Relaxed structures from a DFT study of the reaction O-Hf(C5H5)(NMe2)2* + H2O2 → O-Hf(C5H5)(NMe2)(OOH)* + HNMe2 (co-reactant's ligand exchange; following O-H* + HfCp(NMe2)3 → O-Hf(C5H5)(NMe2)2* + HNMe2; the grafted Hf is bonded to one O of the surface) on α-cristobalite SiO2(101) with 4.9 single silanols per nm²

They can include metastable forms and reference structures, such as a clean host or a free molecule. Learned potentials proposed many of the starting structures, and made any amorphous part.

A slab (C7H27HfNO66Si32), relaxed in r2SCAN+rVV10 with the first 40 atoms held:
134
Lattice="12.8567 0 0 -2.0524 12.6918 0 0 0 27.5" pbc="T T F"
H 7.08 2.814 6
H 3.353 5.987 6
H -0.375 9.16 6
H 8.755 12.333 6
H 1.73 0.184 6.474
H 10.859 3.357 6.474
H 7.132 6.53 6.474
H 3.405 9.703 6.474
O 5.86 1.102 7.332
O 2.133 4.275 7.332
O 11.262 7.448 7.332
O 7.535 10.621 7.332
Si 6.589 2.542 7.355
Si 2.862 5.715 7.355
Si -0.866 8.888 7.355
Si 8.264 12.061 7.355
Si 2.254 0.294 7.843
O 9.266 0.518 7.774
Si 11.383 3.467 7.843
O 5.539 3.691 7.774
Si 7.656 6.64 7.843
O 1.812 6.864 7.774
Si 3.929 9.813 7.843
O 10.942 10.037 7.774
O 0 2.816 7.898
O 9.129 5.989 7.898
O 5.402 9.162 7.898
O 1.675 12.335 7.898
Si 5.232 0.017 8.345
O 2.383 1.84 8.29
Si 1.505 3.19 8.345
O 11.512 5.013 8.29
Si 10.634 6.363 8.345
O 7.785 8.186 8.29
Si 6.907 9.536 8.345
O 4.058 11.358 8.29
O 7.806 2.577 8.414
O 4.078 5.75 8.414
O 0.351 8.923 8.414
O 9.48 12.096 8.414
Si 10.775 11.238 8.847
Si 9.109 1.721 8.851
O 10.408 2.679 8.864
Si 5.376 4.89 8.858
O 6.68 5.846 8.864
Si 1.648 8.064 8.852
O 2.953 9.016 8.865
O -0.775 12.188 8.866
O 5.257 0.656 9.831
O 1.529 3.845 9.814
O 10.671 7.008 9.823
O 6.929 10.157 9.833
O 1.434 7.49 10.347
O 10.527 10.662 10.334
O 8.956 1.148 10.354
O 5.189 4.32 10.362
O 0.151 2.134 11.244
O 9.221 5.34 11.225
O 1.808 11.644 11.219
Si 4.621 0.38 11.289
Si 0.897 3.572 11.265
Si 10.01 6.752 11.265
O 5.528 8.496 11.31
Si 6.303 9.918 11.297
O -0.147 4.752 11.624
O 8.995 7.953 11.617
O 5.295 11.13 11.635
O 3.588 1.561 11.674
Si 11.084 10.835 11.841
Si 9.451 1.371 11.881
Si 5.679 4.503 11.898
Si 1.939 7.676 11.874
O -0.305 10.182 11.948
O 10.921 0.759 12.143
O 7.164 3.907 12.111
O 3.411 7.049 12.06
O 9.563 2.938 12.253
O 5.78 6.063 12.303
O 2.06 9.23 12.29
Si 1.212 10.611 12.321
O -1.628 12.39 12.253
O 5.795 0.399 12.406
Si 12.479 1.096 12.379
O 2.081 3.621 12.358
Si 8.704 4.299 12.361
O 11.172 6.758 12.394
Si 4.938 7.438 12.394
O 7.486 9.956 12.398
O 8.39 0.608 12.829
Si 3.36 2.72 12.786
Si -0.369 5.889 12.755
O 0.904 6.884 12.842
Si 8.789 9.076 12.768
O 10.081 10.052 12.846
Si 5.092 12.272 12.761
O 4.662 3.682 12.856
O -0.121 1.757 13.847
O 8.912 4.988 13.826
O 1.324 11.302 13.76
O 5.006 8.087 13.884
H 0.812 1.814 14.111
O 2.899 2.116 14.21
H 9.81 4.937 14.181
O -0.715 5.193 14.188
O 8.471 8.37 14.196
O 4.944 11.484 14.172
H 8.762 7.46 14.319
H 5.881 8.262 14.251
H -0.321 4.332 14.366
H -0.671 8.965 14.364
H 3.237 1.336 14.705
H 3.876 10.069 14.823
H 4.627 11.913 14.981
C -0.398 9.261 15.366
O 3.296 9.904 15.603
Hf 1.406 11.037 15.708
H 11.065 10.947 15.763
H 1.271 7.879 15.855
C -0.982 10.317 16.104
C 0.617 8.683 16.157
H 1.09 0.379 16.297
O 3.347 11.205 16.312
N 3.208 0.311 16.36
H 1.876 1.942 16.523
H 5.264 0.712 16.672
H 4.221 2.143 16.672
C 1.93 0.877 16.782
C 4.285 1.088 16.971
C 0.662 9.377 17.393
C -0.332 10.386 17.362
H 1.794 0.802 17.87
H 4.232 1.054 18.068
H 1.343 9.178 18.208
H -0.553 11.083 18.156

A slab (C7H27HfNO66Si32), relaxed in r2SCAN+rVV10 with the first 40 atoms held:
134
Lattice="12.8567 0 0 -2.0524 12.6918 0 0 0 27.5" pbc="T T F"
H 7.08 2.814 6
H 3.353 5.987 6
H -0.375 9.16 6
H 8.755 12.333 6
H 1.73 0.184 6.474
H 10.859 3.357 6.474
H 7.132 6.53 6.474
H 3.405 9.703 6.474
O 5.86 1.102 7.332
O 2.133 4.275 7.332
O 11.262 7.448 7.332
O 7.535 10.621 7.332
Si 6.589 2.542 7.355
Si 2.862 5.715 7.355
Si -0.866 8.888 7.355
Si 8.264 12.061 7.355
Si 2.254 0.294 7.843
O 9.266 0.518 7.774
Si 11.383 3.467 7.843
O 5.539 3.691 7.774
Si 7.656 6.64 7.843
O 1.812 6.864 7.774
Si 3.929 9.813 7.843
O 10.942 10.037 7.774
O 0 2.816 7.898
O 9.129 5.989 7.898
O 5.402 9.162 7.898
O 1.675 12.335 7.898
Si 5.232 0.017 8.345
O 2.383 1.84 8.29
Si 1.505 3.19 8.345
O 11.512 5.013 8.29
Si 10.634 6.363 8.345
O 7.785 8.186 8.29
Si 6.907 9.536 8.345
O 4.058 11.358 8.29
O 7.806 2.577 8.414
O 4.078 5.75 8.414
O 0.351 8.923 8.414
O 9.48 12.096 8.414
Si 9.103 1.721 8.843
Si 5.379 4.891 8.85
Si 10.772 11.238 8.848
O 10.41 2.672 8.865
O 6.679 5.85 8.864
Si 1.652 8.065 8.855
O 2.954 9.019 8.865
O -0.775 12.185 8.868
O 5.271 0.648 9.835
O 1.546 3.796 9.84
O 10.69 7.01 9.821
O 6.915 10.172 9.829
O 8.884 1.143 10.329
O 5.205 4.296 10.339
O 10.492 10.68 10.339
O 1.483 7.486 10.359
O 9.291 5.28 11.195
O 1.806 11.631 11.195
Si 4.643 0.355 11.295
O 0.173 2.103 11.31
Si 0.948 3.527 11.311
Si 10.042 6.71 11.26
O 5.53 8.495 11.291
Si 6.301 9.923 11.297
O 8.995 7.88 11.623
O 3.616 1.539 11.689
O -0.09 4.719 11.654
O 5.29 11.106 11.695
Si 9.43 1.323 11.837
Si 11.06 10.803 11.844
Si 5.724 4.487 11.861
Si 1.964 7.684 11.894
O -0.321 10.162 11.878
O 10.893 0.65 11.966
O 7.209 3.887 12.067
O 3.441 7.082 12.148
O 9.604 2.881 12.237
O 5.83 6.056 12.233
Si 8.754 4.25 12.332
O 2.043 9.241 12.307
Si 1.18 10.614 12.291
O -1.678 12.34 12.342
O 5.79 0.339 12.433
Si 12.409 1.041 12.357
O 2.121 3.559 12.417
O 11.205 6.725 12.388
Si 4.996 7.424 12.38
O 7.507 9.924 12.376
O 8.4 0.591 12.825
Si 3.438 2.693 12.816
O 4.705 3.703 12.828
Si -0.333 5.867 12.766
O 0.93 6.876 12.847
Si 8.783 9.018 12.754
O 10.092 9.97 12.846
Si 5.102 12.25 12.84
O 1.208 11.325 13.725
O 12.519 1.775 13.811
O 8.956 4.951 13.794
O 5.218 8.031 13.887
H 6.14 8.187 14.143
H 9.853 4.907 14.151
O -0.675 5.183 14.205
O 8.409 8.312 14.175
O 3.222 2.097 14.297
H 8.721 7.411 14.312
H -0.72 8.881 14.255
O 5.067 11.672 14.333
H -0.259 4.333 14.384
H 3.36 1.164 14.508
H 12.343 1.249 14.593
H 4.41 11.035 14.672
H 4.252 8.552 15.305
C -0.388 9.08 15.263
H 1.279 7.636 15.549
O 3.225 10.1 15.579
Hf 1.392 10.801 15.622
H -1.729 10.747 15.887
C 0.65 8.416 15.95
O 3.803 8.896 16.106
C -0.913 10.08 16.126
H 5.637 0 16.349
H 4.849 1.581 16.41
N 1.475 12.624 16.522
C 4.817 0.558 16.806
H 2.423 1.714 16.757
H 1.48 0.226 16.92
C 2.447 0.684 17.136
C 0.769 8.996 17.237
C -0.204 10.015 17.353
H 5.002 0.61 17.887
H 1.503 8.724 17.981
H 2.563 0.733 18.228
H -0.365 10.647 18.214
